Relaxed crystal structures

Sb (Pm-3m), relaxed in r2SCAN+D4:
{"group": "Pm-3m", "cell": {"a": 3.072}, "sites": [["Sb", "1a", 0, 0, 0]]}

Sb22Te3 (R3), relaxed in r2SCAN+D4:
{"group": "R3", "cell": {"a": 15.558, "c": 11.277}, "sites": [["Sb", "9b", 0.2341, 0.9184, 0.0627], ["Sb", "9b", 0.768, 0.0802, 0.0728], ["Sb", "9b", 0.5392, 0.1538, 0.067], ["Sb", "9b", 0.4617, 0.8456, 0.0651], ["Te", "9b", 0.1288, 0.1777, 0.9437], ["Sb", "9b", 0.7413, 0.6394, 0.9315], ["Sb", "9b", 0.4367, 0.4099, 0.9322], ["Sb", "9b", 0.2081, 0.4919, 0.926], ["Sb", "3a", 0, 0, 0.5987]]}

Sb8Te (R3), relaxed in r2SCAN+D4:
{"group": "R3", "cell": {"a": 11.385, "c": 22.78}, "sites": [["Sb", "9b", 0.2864, 0.8568, 0.0336], ["Sb", "9b", 0.7121, 0.1429, 0.0328], ["Te", "9b", 0.1803, 0.2261, 0.9759], ["Sb", "9b", 0.6198, 0.5255, 0.9648], ["Sb", "3a", 0, 0, 0.2989], ["Sb", "3a", 0, 0, 0.532], ["Sb", "9b", 0.2901, 0.862, 0.5319], ["Sb", "9b", 0.713, 0.142, 0.5342], ["Sb", "9b", 0.1911, 0.2397, 0.4663], ["Sb", "9b", 0.622, 0.5229, 0.4656], ["Sb", "3a", 0, 0, 0.7987]]}

Sb2Te3 (C2/m), relaxed in r2SCAN+D4:
{"group": "C2/m", "cell": {"a": 15.102, "b": 4.267, "c": 10.491, "beta": 95.69}, "sites": [["Sb", "4i", 0.6148, 0, 0.4504], ["Sb", "4i", 0.1986, 0, 0.1396], ["Te", "4i", 0.0296, 0, 0.2889], ["Te", "4i", 0.7797, 0, 0.341], ["Te", "4i", 0.3765, 0, 0.038]]}

Sb2Te3 (Pnma), relaxed in r2SCAN+D4:
{"group": "Pnma", "cell": {"a": 13.11, "b": 4.251, "c": 12.227}, "sites": [["Sb", "4c", 0.5301, 0.25, 0.1681], ["Sb", "4c", 0.6393, 0.75, 0.4578], ["Te", "4c", 0.6302, 0.75, 0.0465], ["Te", "4c", 0.7121, 0.25, 0.3039], ["Te", "4c", 0.4444, 0.75, 0.363]]}

Sb5Te (C2/m), relaxed in r2SCAN+D4:
{"group": "C2/m", "cell": {"a": 20.07, "b": 4.281, "c": 8.994, "beta": 95.75}, "sites": [["Sb", "4i", 0.0722, 0, 0.0641], ["Te", "4i", 0.567, 0, 0.2831], ["Sb", "4i", 0.6112, 0, 0.8107], ["Sb", "4i", 0.1035, 0, 0.589], ["Sb", "4i", 0.7552, 0, 0.893], ["Sb", "4i", 0.2475, 0, 0.6069]]}

SbTe5 (C2), relaxed in r2SCAN+D4:
{"group": "C2", "cell": {"a": 14.614, "b": 4.424, "c": 14.321, "beta": 114.56}, "sites": [["Te", "4c", 0.0615, 0.873, 0.107], ["Te", "4c", 0.2247, 0.2643, 0.1319], ["Te", "4c", 0.3809, 0.866, 0.1406], ["Te", "4c", 0.5006, 0.8274, 0.3494], ["Sb", "4c", 0.6581, 0.2753, 0.3695], ["Te", "4c", 0.8217, 0.8244, 0.4278]]}

SbTe5 (C2221), relaxed in r2SCAN+D4:
{"group": "C222_1", "cell": {"a": 14.797, "b": 4.416, "c": 26.283}, "sites": [["Te", "8c", 0.2362, 0.0193, 0.0542], ["Te", "8c", 0.3808, 0.4146, 0.0719], ["Te", "8c", 0.5316, 0.0271, 0.072], ["Te", "8c", 0.5672, 0.9316, 0.1738], ["Sb", "8c", 0.7156, 0.3743, 0.1848], ["Te", "8c", 0.8528, 0.9304, 0.216]]}

SbTe5 (C2221), relaxed in r2SCAN+rVV10:
{"group": "C222_1", "cell": {"a": 14.772, "b": 4.374, "c": 26.054}, "sites": [["Te", "8c", 0.2314, 0.0214, 0.0554], ["Te", "8c", 0.3767, 0.4241, 0.0719], ["Te", "8c", 0.5285, 0.0303, 0.0718], ["Te", "8c", 0.5655, 0.9614, 0.1752], ["Sb", "8c", 0.7142, 0.4176, 0.1844], ["Te", "8c", 0.8523, 0.9604, 0.2144]]}

SbTe5 (P-3m1), relaxed in r2SCAN+D4:
{"group": "P-3m1", "cell": {"a": 4.261, "c": 75.76}, "sites": [["Te", "1a", 0, 0, 0], ["Sb", "2d", "1/3", "2/3", 0.0263], ["Te", "2d", "2/3", "1/3", 0.0488], ["Te", "2c", 0, 0, 0.0891], ["Sb", "2d", "1/3", "2/3", 0.1117], ["Te", "2d", "2/3", "1/3", 0.1379], ["Sb", "2c", 0, 0, 0.1643], ["Te", "2d", "1/3", "2/3", 0.1868], ["Te", "2d", "2/3", "1/3", 0.2253], ["Te", "2c", 0, 0, 0.2492], ["Te", "2d", "1/3", "2/3", 0.2731], ["Te", "2d", "2/3", "1/3", 0.3092], ["Te", "2c", 0, 0, 0.3332], ["Te", "2d", "1/3", "2/3", 0.3573], ["Te", "2d", "2/3", "1/3", 0.3926], ["Te", "2c", 0, 0, 0.4167], ["Te", "2d", "1/3", "2/3", 0.4408], ["Te", "2d", "2/3", "1/3", 0.4759], ["Te", "1b", 0, 0, 0.5]]}

SbTe5 (C2), relaxed in r2SCAN+D4:
{"group": "C2", "cell": {"a": 14.455, "b": 4.395, "c": 13.463, "beta": 95.94}, "sites": [["Te", "4c", 0.024, 0.8653, 0.1031], ["Te", "4c", 0.1814, 0.2678, 0.1278], ["Te", "4c", 0.3369, 0.8671, 0.1317], ["Te", "4c", 0.4138, 0.8717, 0.3299], ["Sb", "4c", 0.274, 0.3885, 0.3779], ["Te", "4c", 0.1353, 0.873, 0.4269]]}
